Relaxed crystal structures

Gd2Si2O7 (Fd-3m), relaxed in r2SCAN:
{"group": "Fd-3m", "origin": 2, "cell": {"a": 9.71}, "sites": [["Gd", "16d", 0.5, 0.5, 0.5], ["Si", "16c", 0, 0, 0], ["O", "48f", 0.3181, 0.125, 0.125], ["O", "8b", 0.375, 0.375, 0.375]]}

Gd2AlSbO7 (Imma), relaxed in r2SCAN:
{"group": "Imma", "cell": {"a": 7.245, "b": 7.177, "c": 10.154}, "sites": [["Al", "4a", 0, 0, 0], ["Sb", "4c", 0.25, 0.25, 0.25], ["Gd", "4b", 0, 0, 0.5], ["Gd", "4d", 0.25, 0.25, 0.75], ["O", "4e", 0, 0.25, 0.9263], ["O", "4e", 0, 0.25, 0.3328], ["O", "4e", 0, 0.25, 0.6239], ["O", "16j", 0.2021, 0.0471, 0.1238]]}

Gd3LuGe4O14 (R-3m), relaxed in r2SCAN:
{"group": "R-3m", "cell": {"a": 7.037, "c": 17.266}, "sites": [["Ge", "3a", 0, 0, 0], ["Lu", "3b", 0, 0, 0.5], ["Gd", "9e", 0.5, 0, 0], ["Ge", "9d", 0.5, 0, 0.5], ["O", "6c", 0, 0, 0.3786], ["O", "18h", 0.5319, 0.4681, 0.1423], ["O", "18h", 0.1337, 0.8663, 0.9418]]}

NdGd3Ge4O14 (R-3m), relaxed in r2SCAN:
{"group": "R-3m", "cell": {"a": 7.104, "c": 17.388}, "sites": [["Ge", "3a", 0, 0, 0], ["Nd", "3b", 0, 0, 0.5], ["Gd", "9e", 0.5, 0, 0], ["Ge", "9d", 0.5, 0, 0.5], ["O", "6c", 0, 0, 0.3717], ["O", "18h", 0.5345, 0.4655, 0.1413], ["O", "18h", 0.1329, 0.8671, 0.9414]]}
